Relaxed point defects in ScC (Pnma)

Each is one defect in a periodic cell, named by the atoms that it adds and removes. Nearby atoms may have rearranged, and its site needn't be the most stable one. Unless it was free, the lattice is the bulk crystal's, which may come from another functional.

Te in place of one C atom (C31Sc32Te), relaxed in r2SCAN:
64
Lattice="0 9.4299 0 -6.0024 -4.715 -7.0264 -6.0024 4.715 7.0264" pbc="T T T"
Sc -5.611 -3.541 -6.053
Sc -5.562 1.189 -6.002
C -4.498 -1.912 -4.368
C -4.494 -0.364 -4.387
C -4.5 2.741 -4.414
C -4.489 4.322 -4.403
Sc -6.65 -1.133 -4.213
Sc -6.627 3.524 -4.208
Sc -5.438 5.994 -3.047
Sc -5.365 1.191 -2.8
C -7.533 0.395 -2.671
Sc -3.263 3.404 -2.678
C -7.522 5.106 -2.664
C -7.529 6.689 -2.661
C -7.542 1.945 -2.648
Sc -9.388 -1.191 -2.493
Sc -3.385 -1.152 -2.514
Sc -9.432 3.526 -2.507
Sc -6.678 3.366 -1.038
Sc -6.413 8.283 -1.009
C -10.521 0.377 -0.854
C -4.516 0.434 -0.851
C -10.518 1.961 -0.859
Te -4.554 4.898 -0.886
C -4.494 7 -0.923
C -4.489 2.022 -0.839
C -10.496 5.104 -0.845
C -10.493 6.671 -0.843
Sc -8.412 1.135 -0.679
Sc -2.353 1.184 -0.714
Sc -8.341 5.888 -0.691
Sc -2.167 5.981 -0.67
Sc -9.669 3.532 0.678
Sc -9.631 8.245 0.685
Sc -3.619 8.299 0.724
C -1.468 7.506 0.843
C -7.547 2.722 0.899
C -1.397 2.743 0.861
Sc -3.504 3.372 0.92
C -7.547 4.304 0.883
C -1.449 4.336 0.852
C -7.482 7.468 0.869
C -7.498 9.041 0.868
C -1.463 9.062 0.865
Sc -5.612 1.182 1.013
Sc -5.688 6.019 1.202
Sc -8.606 5.845 2.48
Sc -2.62 5.885 2.492
Sc -8.612 10.619 2.522
Sc -2.574 10.555 2.532
C -4.51 2.735 2.747
C -4.493 4.328 2.708
C -4.508 7.465 2.655
C -4.486 9.045 2.681
Sc -6.634 3.523 2.822
Sc -6.628 8.285 2.827
Sc -5.355 5.886 4.228
Sc -5.341 10.613 4.226
C -7.498 6.657 4.33
C -7.483 5.091 4.364
C -7.481 9.831 4.362
C -7.482 11.407 4.358
Sc -6.381 8.256 6.02
Sc -6.362 13.005 6.006
